Relaxed surfaces of YSb4Li3BaMg2 (P3m1)

Miller indices refer to the conventional cell with roughly a = 4.7 Å, c = 15.3 Å. A slab's termination, or an adsorbate's site, needn't be the most stable one. Unless it was free, the lattice is the bulk crystal's, which may come from another functional.

A (0001) slab (1 Ba, 3 Li, 2 Mg, 4 Sb and 1 Y atoms), relaxed in r2SCAN with the first 4 atoms held:
11
Lattice="4.6657 0 0 -2.3329 4.0406 0 0 0 29.9573" pbc="T T F"
Sb 0 2.694 13.871
Mg 2.333 1.347 14.713
Mg 0 2.694 16.711
Sb 2.333 1.347 17.704
Li 0 0 8.119
Li 0 2.694 8.926
Sb 2.333 1.347 9.154
Ba 0 0 11.607
Y 0 0 19.633
Sb 0 2.694 21.14
Li 2.333 1.347 21.968

A (11-20) slab (5 Ba, 15 Li, 10 Mg, 20 Sb and 5 Y atoms), relaxed in r2SCAN:
55
Lattice="8.0812 0 0 0 15.5458 0 0 0 25.1314" pbc="T T F"
Sb 6.659 10.082 7.596
Li 1.013 2.442 7.822
Li 6.962 4.317 7.814
Sb 1.512 5.141 7.807
Ba 4.037 7.449 7.772
Sb 6.449 1.452 7.916
Sb 1.485 13.753 7.939
Mg 6.883 12.85 7.996
Li 3.91 3.577 8.225
Mg 1.141 10.91 8.177
Y 3.995 15.456 8.487
Ba 0.04 7.51 9.949
Sb 5.453 5.305 10.062
Mg 5.531 10.609 10.128
Y 8.011 0.005 10.224
Sb 2.793 9.774 10.152
Sb 2.592 1.75 10.323
Li 5.424 2.514 10.286
Li 0.125 3.994 10.259
Li 2.722 4.811 10.257
Mg 2.704 12.653 10.26
Sb 5.414 13.602 10.376
Y 4.003 0.042 12.566
Sb 6.685 1.636 12.566
Li 1.205 2.607 12.566
Li 3.908 3.753 12.566
Li 6.727 4.658 12.566
Sb 1.334 5.405 12.566
Ba 4.122 7.466 12.566
Sb 6.807 9.746 12.566
Mg 1.421 10.576 12.566
Mg 6.855 12.55 12.566
Sb 1.373 13.647 12.566
Sb 2.592 1.75 14.809
Li 5.424 2.514 14.845
Sb 5.414 13.602 14.756
Y 8.011 0.005 14.908
Li 0.125 3.994 14.872
Li 2.722 4.811 14.874
Mg 2.704 12.653 14.872
Sb 2.793 9.774 14.98
Mg 5.531 10.609 15.003
Sb 5.453 5.305 15.069
Ba 0.04 7.51 15.182
Y 3.995 15.456 16.644
Li 3.91 3.577 16.906
Mg 1.141 10.91 16.954
Mg 6.883 12.85 17.135
Sb 6.449 1.452 17.215
Sb 1.485 13.753 17.192
Li 1.013 2.442 17.309
Li 6.962 4.317 17.318
Sb 1.512 5.141 17.325
Ba 4.037 7.449 17.36
Sb 6.659 10.082 17.535

A (01-12) slab (3 Ba, 9 Li, 6 Mg, 12 Sb and 3 Y atoms), relaxed in r2SCAN with the first 11 atoms held:
33
Lattice="4.6657 0 0 0 17.5208 0 0 0 25.8394" pbc="T T F"
Mg 0 13.741 11.485
Li 2.333 4.69 11.636
Sb 2.333 15.242 12.222
Sb 0 5.91 12.52
Y 0 0.003 12.555
Ba 2.333 8.497 12.693
Sb 0 11.221 12.795
Sb 2.333 2.036 13.016
Mg 2.333 12.589 13.602
Li 0 3.448 13.8
Li 2.333 5.301 14.354
Li 0 2.74 8.07
Mg 2.333 11.96 8.318
Sb 0 13.509 8.625
Sb 2.333 4.071 8.9
Ba 0 6.565 8.969
Sb 2.333 9.326 9.081
Y 2.333 15.715 9.266
Sb 0 0.149 9.474
Mg 0 10.591 10.004
Li 2.333 1.617 10.08
Li 0 3.459 10.681
Mg 2.333 15.727 15.034
Li 0 6.551 15.158
Sb 0 17.143 15.872
Y 2.333 1.869 15.975
Ba 0 10.413 16.271
Sb 2.333 7.787 16.369
Sb 2.333 13.11 16.469
Sb 0 3.836 16.622
Mg 0 14.518 16.828
Li 2.333 5.113 17.191
Li 0 6.79 17.646

A (01-13) slab (4 Ba, 12 Li, 8 Mg, 16 Sb and 4 Y atoms), relaxed in r2SCAN with the first 18 atoms held:
44
Lattice="4.6657 0 0 -2.3329 19.7132 0 0 0 27.8006" pbc="T T F"
Y 0 17.231 11.45
Sb 2.333 14.928 11.538
Sb 2.333 19.314 11.534
Li 2.333 1.132 12.048
Li 0 3.055 12.256
Sb 0 11.077 12.833
Li 2.333 4.444 12.881
Ba 2.333 8.38 13.228
Mg 2.333 12.569 13.377
Sb 0 5.805 13.528
Mg 2.333 15.801 14.273
Y 0 0.003 14.636
Sb 2.333 2.085 14.72
Sb 0 17.412 14.725
Li 0 3.617 15.234
Li 2.333 5.54 15.443
Sb 2.333 13.562 16.019
Li 0 6.929 16.067
Sb 0 12.658 8.244
Mg 2.333 11.052 8.287
Sb 0 16.975 8.367
Y 2.333 14.904 8.546
Li 2.333 18.172 8.966
Sb 2.333 8.549 9.446
Li 2.333 0.266 9.58
Li 0 2.01 9.79
Ba 0 5.844 9.947
Sb 2.333 3.222 10.212
Mg 0 9.931 10.237
Mg 0 13.266 11.042
Ba 0 10.928 16.42
Mg 0 15.054 16.653
Sb 2.333 8.263 16.796
Mg 0 18.372 17.424
Y 2.333 2.471 17.676
Sb 0 0.225 17.895
Sb 0 4.456 17.894
Li 2.333 5.92 18.289
Li 0 8.316 18.539
Li 2.333 9.775 19.279
Sb 0 16.125 19.322
Mg 2.333 17.552 19.381
Sb 0 10.959 19.804
Ba 2.333 13.365 19.779
